Relaxed structures from a DFT study of Sn on In's site beside a vacancy of Se in free-standing monolayer InSe

They can include metastable forms and reference structures, such as a clean host or a free molecule. Learned potentials proposed many of the starting structures, and made any amorphous part.

A slab (In71Se71Sn, charge -2, net moment 1 μB), relaxed in r2SCAN+rVV10:
143
Lattice="24.0428 0 0 -12.0214 20.8217 0 0 0 21" pbc="T T F"
Se -2.024 5.867 7.666
Se 2.026 5.864 7.67
Se 4.046 2.264 7.791
Se 8.031 2.304 7.842
Se 12.019 2.31 7.835
Se 16.007 2.304 7.841
Se 19.988 2.264 7.776
Se 6.021 5.789 7.828
Se 10.024 5.797 7.839
Se 14.018 5.798 7.838
Se 18.022 5.79 7.826
Se -4.034 9.287 7.836
Se 0 9.286 7.816
Se 4.034 9.287 7.838
Se -0.005 2.424 7.858
Se 8.028 9.285 7.859
Se 12.021 9.289 7.87
Se 16.014 9.285 7.858
Se -2.014 12.745 7.858
Se 2.014 12.744 7.858
Se -6.038 12.764 7.895
Se 6.04 12.764 7.896
Se 10.031 12.777 7.921
Se 14.011 12.776 7.919
Se -4.031 16.209 7.901
Se -0.001 16.198 7.877
Se 4.031 16.209 7.901
Se -6.042 19.671 7.921
Se -2.009 19.659 7.87
Se 2.007 19.659 7.869
Se 6.04 19.67 7.916
Se -8.064 16.263 7.962
Se 8.063 16.263 7.956
Se 12.022 16.271 7.98
Se -10.121 19.777 8.132
Se 10.118 19.778 8.135
In 0 6.903 9.003
In 8 0.003 9.147
In 12.021 0.003 9.128
In 16.042 0.003 9.145
In 5.983 3.451 9.088
In 10.017 3.473 9.109
In 14.022 3.474 9.108
In 18.057 3.451 9.084
In 2.074 3.573 9.087
In 21.954 3.575 9.082
In -3.969 6.93 9.065
In 3.971 6.931 9.067
In 8.007 6.95 9.108
In 12.021 6.958 9.119
In 16.036 6.95 9.106
In -6.017 10.431 9.139
In -2.007 10.409 9.104
In 2.006 10.409 9.105
In 6.018 10.431 9.139
In 0 13.877 9.137
In 10.019 10.445 9.154
In 14.024 10.445 9.154
In -8.027 13.937 9.197
In -4.012 13.891 9.158
In 4.011 13.89 9.158
In 8.028 13.94 9.197
In 12.022 13.955 9.216
In -6.027 17.378 9.211
In -2.01 17.353 9.154
In 2.008 17.353 9.153
In 6.027 17.378 9.208
In 4.004 0.058 9.262
In 20.034 0.065 9.254
In -10.046 17.434 9.322
In 10.045 17.432 9.318
In 0 0.314 9.511
In 0 6.786 11.801
In 1.957 3.187 11.886
In 22.081 3.176 11.878
In 6.021 3.445 11.873
In 18.021 3.446 11.868
In 10.027 3.47 11.891
In 14.013 3.471 11.889
In -3.937 6.829 11.854
In 3.942 6.834 11.857
In 8.005 6.943 11.89
In 16.039 6.944 11.888
In 12.022 6.953 11.902
In -1.994 10.349 11.886
In 1.993 10.349 11.886
In -5.988 10.377 11.922
In 5.99 10.381 11.922
In 10.014 10.432 11.937
In 14.029 10.432 11.937
In 0.001 13.844 11.922
In -3.994 13.854 11.943
In 3.995 13.854 11.942
In -2.001 17.335 11.939
In 2.002 17.336 11.938
In -4.004 20.814 11.933
In 0.001 20.818 11.912
In 4.006 20.815 11.93
In -8.004 13.901 11.982
In 8.007 13.908 11.982
In 12.022 13.947 12.002
In -6.01 17.35 11.997
In 6.012 17.351 11.994
In 8.03 20.819 12.048
In -10.026 17.465 12.105
In 10.03 17.466 12.101
In -8.035 20.812 12.055
Sn 0 1.093 12.277
Se -1.965 5.616 13.095
Se 1.968 5.626 13.101
Se 6.006 5.778 13.134
Se 18.038 5.778 13.13
Se 0 9.13 13.101
Se -3.985 9.171 13.146
Se 3.987 9.176 13.148
Se 4.115 2.343 13.245
Se 8.05 2.323 13.175
Se 12.021 2.317 13.178
Se 15.991 2.324 13.171
Se 19.923 2.344 13.247
Se 10.017 5.79 13.164
Se 14.027 5.79 13.163
Se 8.013 9.246 13.191
Se 16.03 9.245 13.189
Se 12.021 9.257 13.196
Se -5.991 12.685 13.213
Se -1.99 12.66 13.188
Se 1.991 12.661 13.188
Se 5.994 12.689 13.212
Se 10.015 12.726 13.236
Se 14.028 12.725 13.238
Se -3.98 16.16 13.227
Se 0.001 16.158 13.202
Se 3.982 16.161 13.224
Se -1.984 19.655 13.199
Se 1.987 19.655 13.198
Se -7.988 16.18 13.286
Se 7.991 16.187 13.288
Se 12.021 16.207 13.334
Se -10.019 19.739 13.315
Se -5.948 19.655 13.26
Se 5.951 19.655 13.257
Se 10.028 19.753 13.296

A slab (In71Se71Sn, charge +2, net moment 1 μB), relaxed in HSE06:
143
Lattice="24.2335 0 0 -12.1167 20.9868 0 0 0 21" pbc="T T F"
Se 0 2.319 7.787
Se 4.098 2.323 7.803
Se 20.135 2.323 7.803
Se -2.03 5.877 7.827
Se 2.03 5.877 7.827
Se 12.117 16.289 7.826
Se -10.034 19.779 7.849
Se -6.026 19.805 7.849
Se 6.026 19.805 7.849
Se 10.034 19.779 7.849
Se 8.093 2.329 7.887
Se 12.117 2.329 7.892
Se 16.14 2.329 7.887
Se 6.073 5.839 7.879
Se 10.102 5.829 7.893
Se 14.131 5.829 7.893
Se 18.161 5.839 7.879
Se -4.043 9.333 7.887
Se 0 9.344 7.87
Se 4.043 9.333 7.887
Se 8.079 9.328 7.891
Se 12.117 9.324 7.893
Se 16.154 9.328 7.891
Se -6.053 12.818 7.888
Se -2.018 12.825 7.884
Se 2.018 12.825 7.884
Se 6.053 12.818 7.888
Se 10.091 12.814 7.884
Se 14.142 12.814 7.884
Se -8.055 16.298 7.853
Se -4.03 16.315 7.881
Se 0 16.318 7.884
Se 4.03 16.315 7.881
Se 8.055 16.298 7.853
Se -2.01 19.816 7.885
Se 2.01 19.816 7.885
In 2.055 3.507 8.907
In 22.178 3.507 8.907
In 12.117 20.914 8.879
In 4.109 0.004 9.081
In 12.117 -0.001 9.149
In 20.124 0.004 9.081
In 6.096 3.516 9.12
In 10.112 3.504 9.15
In 14.121 3.504 9.15
In 18.137 3.516 9.12
In 0 7.025 9.095
In 4.069 7.015 9.127
In 8.099 7.006 9.148
In 16.135 7.006 9.148
In 20.164 7.015 9.127
In -2.023 10.505 9.138
In 2.023 10.505 9.138
In 6.068 10.495 9.149
In 10.101 10.486 9.149
In 14.133 10.486 9.149
In 18.165 10.495 9.149
In -4.036 13.987 9.144
In 0 13.992 9.144
In 4.036 13.987 9.144
In 8.072 13.972 9.14
In 12.117 13.962 9.127
In 16.161 13.972 9.139
In 10.089 17.408 9.082
In 14.144 17.408 9.082
In -6.046 17.473 9.123
In -2.013 17.483 9.143
In 2.013 17.483 9.143
In 6.045 17.473 9.123
In -4.018 20.979 9.134
In 4.018 20.979 9.134
In 12.117 6.999 9.153
In 2.357 3.668 11.699
In 21.877 3.668 11.699
Sn 0 0.196 11.812
In 4.081 0.021 11.871
In 20.152 0.021 11.871
In 6.115 3.521 11.931
In 18.118 3.521 11.931
In 0 7.006 11.89
In 4.079 7.026 11.936
In 20.155 7.026 11.936
In -2.018 10.5 11.938
In 2.018 10.5 11.939
In -4.039 13.991 11.945
In 0 13.992 11.945
In 4.039 13.991 11.945
In 8.082 13.992 11.944
In 12.117 13.969 11.932
In 16.152 13.992 11.944
In 10.119 17.424 11.875
In 14.114 17.424 11.875
In -6.06 17.483 11.924
In -2.018 17.485 11.943
In 2.018 17.485 11.943
In 6.06 17.483 11.924
In -4.034 20.977 11.936
In 4.034 20.977 11.936
In 10.112 3.504 11.952
In 14.122 3.504 11.952
In 8.1 7.009 11.951
In 12.117 7.001 11.956
In 16.134 7.009 11.951
In 6.071 10.501 11.951
In 10.101 10.491 11.951
In 14.132 10.491 11.951
In 18.162 10.501 11.951
In 0 20.985 11.95
Se -10.192 19.894 13.005
Se 10.192 19.893 13.005
Se 4.015 2.338 13.171
Se 8.074 2.324 13.198
Se 12.117 2.327 13.212
Se 16.16 2.324 13.198
Se 20.218 2.338 13.172
Se -2.002 5.779 13.156
Se 2.002 5.779 13.156
Se 6.061 5.83 13.201
Se 10.098 5.828 13.213
Se 14.136 5.828 13.213
Se 18.172 5.83 13.201
Se -4.034 9.324 13.201
Se 0 9.295 13.183
Se 4.033 9.324 13.201
Se 8.079 9.33 13.212
Se 12.117 9.33 13.211
Se 16.154 9.33 13.212
Se -6.063 12.834 13.203
Se -2.019 12.819 13.201
Se 2.019 12.819 13.201
Se 6.063 12.834 13.203
Se 10.099 12.832 13.2
Se 14.134 12.832 13.199
Se -4.052 16.33 13.193
Se 0 16.322 13.202
Se 4.052 16.33 13.193
Se 12.117 16.328 13.184
Se -8.101 16.354 13.183
Se 8.101 16.354 13.183
Se -6.093 19.829 13.179
Se -2.028 19.819 13.201
Se 2.028 19.819 13.201
Se 6.093 19.829 13.179

A slab (In71Se71Sn, charge +1), relaxed in HSE06:
143
Lattice="24.2335 0 0 -12.1167 20.9868 0 0 0 21" pbc="T T F"
Se 0 2.257 7.746
Se 20.149 2.318 7.85
Se 4.084 2.318 7.85
Se 8.089 2.33 7.925
Se 12.117 2.331 7.935
Se 16.144 2.33 7.924
Se -2.025 5.843 7.885
Se 2.024 5.843 7.886
Se 6.071 5.835 7.921
Se 10.101 5.832 7.941
Se 14.132 5.832 7.941
Se 18.162 5.836 7.921
Se -4.041 9.319 7.937
Se 0 9.331 7.908
Se 4.041 9.319 7.937
Se 8.08 9.33 7.943
Se 12.117 9.33 7.947
Se 16.153 9.33 7.943
Se -6.058 12.816 7.939
Se -2.019 12.815 7.929
Se 2.019 12.815 7.929
Se 6.058 12.816 7.939
Se 10.096 12.822 7.935
Se 14.137 12.822 7.935
Se -8.066 16.309 7.902
Se -4.029 16.308 7.918
Se 0 16.312 7.927
Se 4.029 16.309 7.918
Se 8.066 16.309 7.902
Se 12.117 16.307 7.871
Se -10.083 19.813 7.852
Se -6.03 19.804 7.879
Se -2.012 19.813 7.924
Se 2.012 19.814 7.924
Se 6.031 19.804 7.879
Se 10.083 19.813 7.852
In -1.99 3.446 8.946
In 1.99 3.445 8.947
In 0 7.005 9.14
In 10.098 17.48 9.109
In 14.135 17.48 9.109
In 12.117 20.917 9.124
In -8.054 20.964 9.1
In 8.054 20.964 9.1
In 6.074 3.503 9.157
In 10.104 3.499 9.19
In 14.13 3.499 9.19
In 18.159 3.503 9.157
In 4.053 6.989 9.173
In 8.088 7.002 9.194
In 12.116 7.001 9.201
In 16.145 7.002 9.193
In 20.18 6.989 9.173
In -2.018 10.49 9.181
In 2.018 10.49 9.181
In 6.061 10.491 9.197
In 10.099 10.497 9.2
In 14.134 10.497 9.199
In 18.172 10.491 9.197
In -8.077 13.99 9.185
In -4.036 13.984 9.185
In 0 13.983 9.184
In 4.036 13.984 9.185
In 8.077 13.99 9.185
In 12.117 13.995 9.174
In -6.048 17.479 9.156
In -2.017 17.48 9.179
In 2.017 17.48 9.179
In 6.048 17.48 9.156
In -4.033 20.976 9.166
In 0 20.982 9.185
In 4.033 20.976 9.166
In 2.127 3.481 11.767
In 22.103 3.484 11.766
In 4.055 0.01 11.894
In 20.179 0.01 11.894
Sn 0.001 0.538 11.926
In 0 6.973 11.932
In 10.145 17.552 11.904
In 14.088 17.551 11.904
In 6.072 3.51 11.961
In 10.099 3.5 11.991
In 14.134 3.5 11.991
In 18.161 3.51 11.96
In 4.043 6.969 11.977
In 8.086 7.004 11.995
In 12.116 7.003 12.002
In 16.147 7.005 11.994
In 20.189 6.97 11.976
In -6.06 10.493 11.999
In -2.014 10.479 11.981
In 2.014 10.479 11.981
In 6.06 10.493 11.999
In 10.099 10.508 12
In 14.134 10.509 12
In -8.091 14.023 11.987
In -4.04 13.988 11.985
In 0 13.982 11.985
In 4.04 13.988 11.985
In 8.091 14.023 11.987
In 12.117 14.021 11.977
In -6.065 17.493 11.955
In -2.022 17.483 11.979
In 2.022 17.483 11.979
In 6.066 17.493 11.955
In -4.046 20.979 11.967
In 0 20.983 11.984
In 4.046 20.979 11.967
Se -10.23 19.99 13.047
Se 10.231 19.991 13.047
Se 3.99 2.33 13.183
Se 8.058 2.325 13.227
Se 12.117 2.327 13.243
Se 16.175 2.325 13.226
Se 20.243 2.33 13.182
Se -1.978 5.701 13.162
Se 1.977 5.7 13.162
Se 6.054 5.819 13.24
Se 18.179 5.819 13.239
Se -4.025 9.293 13.234
Se 0 9.273 13.225
Se 4.025 9.292 13.234
Se -6.069 12.838 13.237
Se -2.02 12.808 13.236
Se 2.02 12.808 13.237
Se 6.069 12.838 13.237
Se 10.105 12.853 13.241
Se 14.129 12.853 13.241
Se -4.056 16.329 13.227
Se 0 16.318 13.234
Se 4.056 16.329 13.227
Se -8.128 16.396 13.195
Se 8.128 16.396 13.195
Se 12.117 16.381 13.208
Se -6.096 19.832 13.208
Se -2.031 19.82 13.23
Se 2.031 19.82 13.23
Se 6.097 19.833 13.207
Se 10.094 5.828 13.251
Se 14.139 5.828 13.251
Se 8.078 9.331 13.253
Se 12.117 9.337 13.254
Se 16.155 9.331 13.253

A slab (In71Se71Sn, charge +1), relaxed in HSE06:
143
Lattice="24.2335 0 0 -12.1167 20.9868 0 0 0 21" pbc="T T F"
Se -0.002 2.261 7.744
Se 4.085 2.322 7.848
Se 20.149 2.314 7.849
Se 10.072 19.811 7.85
Se 8.088 2.332 7.924
Se 12.115 2.331 7.935
Se 16.142 2.328 7.925
Se -2.024 5.835 7.891
Se 6.072 5.839 7.918
Se 10.103 5.833 7.941
Se 14.134 5.831 7.943
Se 18.165 5.832 7.924
Se 2.026 5.852 7.878
Se -4.044 9.315 7.942
Se -0.005 9.331 7.909
Se 4.039 9.324 7.935
Se 8.08 9.332 7.941
Se 12.117 9.33 7.947
Se 16.153 9.328 7.947
Se -6.063 12.815 7.944
Se -2.026 12.815 7.931
Se 2.012 12.816 7.93
Se 6.053 12.818 7.936
Se 10.094 12.824 7.934
Se 14.136 12.822 7.937
Se -8.074 16.312 7.908
Se -4.038 16.31 7.921
Se -0.009 16.312 7.928
Se 4.02 16.307 7.918
Se 8.058 16.308 7.899
Se 12.113 16.307 7.872
Se -10.095 19.818 7.858
Se -6.04 19.806 7.881
Se -2.02 19.814 7.926
Se 2.003 19.812 7.924
Se 6.021 19.801 7.876
In 1.988 3.454 8.931
In 22.237 3.441 8.964
In -0.002 7.005 9.139
In 10.091 17.477 9.106
In 14.126 17.483 9.115
In 12.101 20.924 9.117
In -8.062 20.969 9.101
In 8.043 20.961 9.1
In 6.075 3.508 9.155
In 10.103 3.501 9.19
In 14.129 3.498 9.191
In 18.16 3.498 9.158
In 4.055 6.994 9.169
In 8.091 7.005 9.191
In 12.119 7.001 9.201
In 16.148 6.999 9.196
In 20.183 6.984 9.178
In -2.022 10.49 9.184
In 2.013 10.49 9.181
In 6.06 10.493 9.195
In 10.1 10.499 9.198
In 14.134 10.497 9.201
In 18.172 10.489 9.202
In -4.041 13.985 9.188
In -0.007 13.983 9.186
In 4.03 13.983 9.184
In 8.072 13.989 9.183
In 12.114 13.996 9.175
In 16.152 13.991 9.189
In -6.055 17.482 9.159
In -2.025 17.48 9.181
In 2.008 17.479 9.18
In 6.041 17.478 9.154
In -4.04 20.978 9.167
In -0.007 20.983 9.185
In 4.025 20.974 9.166
In 2.179 3.54 11.747
In 22.16 3.414 11.786
In 4.037 0.021 11.894
In 20.159 0 11.894
Sn -0.058 0.534 11.92
In 0 6.971 11.931
In 10.132 17.537 11.9
In 14.074 17.563 11.91
In 6.079 3.517 11.959
In 10.101 3.502 11.99
In 14.135 3.498 11.992
In 18.169 3.502 11.96
In 20.204 6.949 11.981
In 4.055 6.986 11.973
In 8.091 7.008 11.992
In 12.121 7.003 12.002
In 16.154 6.999 11.997
In -2.018 10.477 11.983
In 2.008 10.479 11.98
In 6.061 10.497 11.996
In 10.101 10.509 11.999
In 14.136 10.507 12.002
In 18.176 10.487 12.004
In -8.096 14.025 11.991
In -4.046 13.99 11.988
In -0.008 13.982 11.986
In 4.033 13.986 11.984
In 8.086 14.019 11.984
In 12.115 14.02 11.978
In -6.076 17.498 11.959
In -2.032 17.484 11.981
In 2.012 17.482 11.98
In 6.054 17.488 11.953
In -4.057 20.981 11.968
In -0.009 20.983 11.985
In 4.036 20.976 11.966
Se -10.259 20.015 13.042
Se 10.204 19.969 13.05
Se 3.991 2.343 13.181
Se 8.058 2.328 13.227
Se 12.115 2.328 13.244
Se 16.176 2.322 13.225
Se 20.244 2.316 13.182
Se -1.961 5.667 13.152
Se 1.992 5.725 13.17
Se 6.058 5.826 13.238
Se 10.097 5.83 13.25
Se 18.185 5.81 13.241
Se -4.022 9.28 13.235
Se -0.003 9.271 13.226
Se 4.027 9.302 13.234
Se -6.074 12.836 13.239
Se -2.027 12.807 13.239
Se 2.013 12.807 13.237
Se 6.064 12.839 13.237
Se 10.101 12.853 13.239
Se 14.125 12.852 13.243
Se -4.066 16.332 13.229
Se -0.01 16.317 13.235
Se 4.045 16.326 13.227
Se -8.14 16.403 13.196
Se 8.116 16.389 13.195
Se 12.108 16.381 13.209
Se -6.114 19.841 13.207
Se -2.042 19.822 13.23
Se 2.02 19.818 13.23
Se 6.08 19.825 13.21
Se 14.141 5.826 13.251
Se 8.079 9.335 13.251
Se 12.117 9.337 13.254
Se 16.155 9.327 13.256

A slab (In71Se71Sn, net moment 1 μB), relaxed in HSE06:
143
Lattice="24.2335 0 0 -12.1167 20.9868 0 0 0 21" pbc="T T F"
Se 0.001 2.245 7.761
Se 12.117 16.278 7.835
Se -10.086 19.788 7.821
Se 10.085 19.788 7.821
Se 4.029 2.329 7.866
Se 8.062 2.342 7.931
Se 12.117 2.341 7.942
Se 16.172 2.341 7.932
Se 20.205 2.328 7.868
Se -1.998 5.841 7.888
Se 1.999 5.842 7.886
Se 6.046 5.825 7.915
Se 10.092 5.821 7.937
Se 14.142 5.821 7.938
Se 18.188 5.825 7.916
Se -4.029 9.322 7.917
Se 0 9.348 7.899
Se 4.029 9.323 7.916
Se 8.069 9.31 7.922
Se 12.117 9.306 7.924
Se 16.165 9.31 7.922
Se -6.049 12.811 7.906
Se -2.018 12.838 7.908
Se 2.018 12.838 7.908
Se 6.048 12.811 7.905
Se 10.09 12.796 7.898
Se 14.144 12.796 7.898
Se -8.06 16.295 7.87
Se -4.034 16.327 7.901
Se 0 16.337 7.911
Se 4.033 16.327 7.901
Se 8.059 16.295 7.869
Se -6.049 19.817 7.87
Se -2.019 19.833 7.914
Se 2.018 19.833 7.914
Se 6.048 19.817 7.87
In -1.951 3.458 9.061
In 1.953 3.46 9.06
In 8.074 13.976 9.147
In 12.117 13.968 9.132
In 16.16 13.976 9.147
In -6.063 17.492 9.135
In 6.063 17.492 9.135
In 10.101 17.464 9.074
In 14.132 17.465 9.074
In 12.116 20.911 9.113
In -8.089 20.971 9.094
In 8.089 20.97 9.095
In 8.065 -0.002 9.159
In 12.117 0.002 9.178
In 6.019 3.492 9.166
In 10.085 3.492 9.194
In 14.149 3.492 9.194
In 18.215 3.492 9.167
In -4.017 6.983 9.162
In 0 7.019 9.162
In 4.018 6.984 9.16
In 8.063 6.982 9.18
In 12.117 6.98 9.188
In 16.171 6.981 9.181
In -6.05 10.484 9.169
In -2.015 10.506 9.162
In 2.015 10.506 9.162
In 6.05 10.485 9.169
In 10.093 10.473 9.169
In 14.141 10.473 9.169
In -4.04 13.998 9.159
In 0 14.004 9.163
In 4.04 13.997 9.159
In -2.022 17.499 9.163
In 2.021 17.499 9.163
In 4.051 20.984 9.16
In 3.986 0.034 11.889
In 20.246 0.033 11.89
In -1.627 3.505 11.885
In 1.631 3.51 11.884
In 8.083 13.994 11.946
In 12.117 13.972 11.932
In 16.15 13.994 11.947
In -6.087 17.515 11.935
In 6.086 17.514 11.935
In 10.131 17.476 11.867
In 14.101 17.478 11.868
In 8.04 0.01 11.959
In 12.116 0.007 11.977
In 16.192 0.009 11.959
Sn -0.004 0.352 11.988
In 5.919 3.496 11.966
In 10.06 3.49 11.994
In 14.174 3.489 11.995
In 18.315 3.495 11.967
In -4.001 6.979 11.961
In 4.003 6.98 11.96
In 8.053 6.977 11.98
In 12.117 6.977 11.988
In 16.181 6.976 11.981
In 0 7.059 11.964
In -6.05 10.491 11.969
In -2.02 10.523 11.961
In 2.02 10.523 11.961
In 6.05 10.491 11.968
In 10.092 10.476 11.968
In 14.142 10.476 11.968
In -4.049 14.015 11.958
In 0 14.016 11.963
In 4.049 14.014 11.958
In -2.03 17.511 11.962
In 2.029 17.51 11.962
Se 3.776 2.366 13.106
Se 20.459 2.365 13.107
Se -10.19 19.847 13.076
Se 10.186 19.843 13.077
Se 7.985 2.341 13.205
Se 12.117 2.339 13.228
Se 16.249 2.341 13.205
Se -1.969 5.812 13.198
Se 1.971 5.815 13.199
Se 6.014 5.819 13.226
Se 10.081 5.825 13.239
Se 14.152 5.825 13.239
Se 18.22 5.819 13.226
Se -4.022 9.323 13.211
Se 4.022 9.324 13.21
Se 8.066 9.318 13.223
Se 12.117 9.319 13.226
Se 16.168 9.317 13.223
Se 0 9.377 13.228
Se -6.064 12.835 13.209
Se 6.063 12.835 13.209
Se 10.099 12.821 13.2
Se 14.135 12.821 13.201
Se -2.027 12.856 13.214
Se 2.026 12.856 13.214
Se -8.114 16.348 13.171
Se 8.113 16.346 13.171
Se 12.116 16.316 13.165
Se -4.067 16.354 13.201
Se -0.001 16.351 13.213
Se 4.066 16.354 13.201
Se -2.044 19.843 13.216
Se 2.043 19.843 13.216
Se -6.131 19.854 13.184
Se 6.129 19.853 13.185

A slab (In71Se71Sn, net moment 1 μB), relaxed in HSE06:
143
Lattice="24.2335 0 0 -12.1167 20.9868 0 0 0 21" pbc="T T F"
Se 0.003 2.366 7.725
Se 4.095 2.313 7.846
Se 20.142 2.313 7.85
Se 8.099 2.326 7.926
Se 12.116 2.328 7.933
Se 16.134 2.326 7.926
Se 6.075 5.842 7.92
Se 10.103 5.841 7.944
Se 14.128 5.841 7.944
Se 18.156 5.841 7.92
Se -2.037 5.856 7.855
Se 2.035 5.861 7.85
Se -4.054 9.33 7.947
Se -0.002 9.333 7.909
Se 4.051 9.331 7.946
Se -2.025 12.818 7.947
Se 2.021 12.818 7.946
Se -4.04 16.313 7.947
Se -0.002 16.309 7.948
Se 4.036 16.313 7.948
Se 12.114 16.349 7.942
Se -6.044 19.811 7.917
Se -2.015 19.809 7.943
Se 2.013 19.809 7.943
Se 6.043 19.81 7.918
Se 8.085 9.347 7.958
Se 16.145 9.347 7.958
Se 12.115 9.35 7.965
Se -6.073 12.835 7.971
Se 6.069 12.835 7.97
Se 10.1 12.851 7.975
Se 14.13 12.851 7.975
Se -8.093 16.346 7.962
Se 8.087 16.344 7.959
Se -10.108 19.864 7.952
Se 10.107 19.862 7.957
In 2.026 3.486 9.015
In 22.214 3.481 9.015
In 0 6.984 9.122
In 4.067 0.018 9.169
In 20.164 0.016 9.172
In 0.001 0.116 9.151
In 6.069 3.5 9.151
In 10.105 3.502 9.188
In 14.128 3.502 9.188
In 18.165 3.498 9.152
In 4.038 6.983 9.169
In 8.083 7.007 9.194
In 12.116 7.011 9.205
In 16.148 7.007 9.195
In 20.193 6.982 9.17
In -6.063 10.499 9.215
In -2.018 10.481 9.188
In 2.014 10.481 9.188
In 6.059 10.498 9.215
In 10.098 10.515 9.221
In 14.133 10.516 9.221
In -8.084 14.019 9.226
In -4.037 13.987 9.209
In -0.002 13.977 9.201
In 4.033 13.986 9.209
In 8.08 14.018 9.225
In 12.115 14.031 9.222
In -10.113 17.529 9.201
In -6.054 17.495 9.197
In -2.021 17.479 9.2
In 2.016 17.479 9.2
In 6.05 17.494 9.197
In 10.107 17.525 9.203
In -4.037 20.982 9.184
In -0.001 20.985 9.194
In 4.035 20.98 9.184
In 2.027 3.231 11.843
In 22.201 3.23 11.845
Sn -0.001 0.818 11.918
In 0 6.879 11.916
In 4.05 0.019 11.967
In 20.181 0.012 11.97
In 6.085 3.5 11.951
In 10.106 3.501 11.986
In 14.126 3.501 11.987
In 18.148 3.498 11.951
In 4.003 6.9 11.969
In 20.228 6.901 11.97
In 8.078 7.006 11.993
In 12.116 7.011 12.004
In 16.154 7.005 11.994
In -2.008 10.437 11.987
In 2.004 10.437 11.987
In -6.048 10.477 12.016
In 6.044 10.475 12.015
In 10.095 10.521 12.02
In 14.135 10.521 12.021
In -8.093 14.042 12.027
In -4.034 13.973 12.008
In -0.002 13.959 12.001
In 4.029 13.971 12.008
In 8.087 14.038 12.026
In 12.115 14.054 12.024
In -6.062 17.494 11.995
In -2.023 17.473 11.999
In 2.017 17.472 11.999
In 6.055 17.491 11.995
In -10.159 17.625 11.995
In 10.147 17.619 11.997
In -4.046 20.981 11.985
In -0.002 20.982 11.993
In 4.042 20.978 11.985
Se -1.972 5.596 13.119
Se 1.97 5.596 13.119
Se -10.269 20.069 13.085
Se 10.262 20.06 13.085
Se 4.086 2.335 13.228
Se 8.086 2.33 13.229
Se 12.116 2.329 13.246
Se 16.146 2.329 13.229
Se 20.146 2.331 13.229
Se 6.058 5.815 13.228
Se 10.095 5.832 13.246
Se 14.136 5.832 13.246
Se 18.174 5.813 13.228
Se -4.019 9.249 13.227
Se -0.002 9.207 13.208
Se 4.016 9.249 13.227
Se -2.018 12.774 13.247
Se 2.013 12.774 13.247
Se -0.003 16.298 13.249
Se -8.128 16.411 13.24
Se 8.118 16.404 13.243
Se -6.073 19.824 13.245
Se -2.025 19.813 13.241
Se 2.021 19.812 13.242
Se 6.067 19.82 13.246
Se 8.078 9.33 13.263
Se 12.116 9.343 13.265
Se 16.153 9.33 13.263
Se -6.068 12.828 13.256
Se 6.062 12.825 13.256
Se 10.103 12.86 13.271
Se 14.127 12.86 13.272
Se -4.047 16.312 13.253
Se 4.04 16.31 13.253
Se 12.114 16.399 13.275
